Relaxed surfaces of MgTiO3 (R3c)

Miller indices refer to the conventional cell with roughly a = 5.1 Å, c = 13.7 Å. A slab's termination, or an adsorbate's site, needn't be the most stable one. Unless it was free, the lattice is the bulk crystal's, which may come from another functional.

A (11-23) slab (10 Mg, 30 O and 10 Ti atoms), relaxed in r2SCAN with the first 20 atoms held:
50
Lattice="5.4351 0 0 2.3637 8.4554 0 0 0 26.4046" pbc="T T F"
Ti 0.747 1.311 11.144
O 4.253 1.984 11.785
Mg 3.703 6.562 11.937
O 5.697 7.329 11.873
O 1.536 2.67 12.119
O 4.871 4.776 12.068
Ti 3.464 3.59 12.253
O 2.153 5.281 12.314
O 2.98 8.417 12.402
Mg 4.057 0.385 13.046
Ti 6.182 5.869 13.361
O 4.253 6.542 14.003
O 3.333 3.432 14.09
Mg 1.34 2.664 14.155
O 2.507 0.879 14.286
O 6.971 7.228 14.336
O 5.225 1.384 14.532
Ti 3.464 8.148 14.47
O 6.051 4.52 14.62
Mg 4.057 4.943 15.263
O 0.758 1.509 7.32
O 1.816 4.412 7.6
O 4.363 4.038 7.75
Ti 5.96 3.148 7.909
Mg 0.924 0.022 8.551
Ti 3.134 4.968 8.717
O 4.091 6.687 9.195
O 4.741 0.236 9.662
O 5.701 2.801 9.723
O 6.822 5.95 9.701
Mg 3.727 1.987 9.828
O 2.119 0.753 9.991
Ti 5.83 7.363 10.038
O 2.997 3.824 10.133
Mg 6.461 4.298 10.874
Ti 3.808 1.919 15.654
O 1.939 2.562 16.18
O 3.266 7.972 16.217
Mg 6.782 7.213 16.372
O 4.591 3.323 16.605
O 2.544 5.461 16.708
O 3.702 0.604 16.867
Ti 6.58 4.162 16.854
O 5.372 5.879 16.904
Mg 1.757 0.856 17.411
Ti 3.876 6.322 18.011
O 1.03 3.479 18.46
Mg 4.544 3.488 18.613
O 3.861 7.924 18.734
O 3.838 5.088 19.236
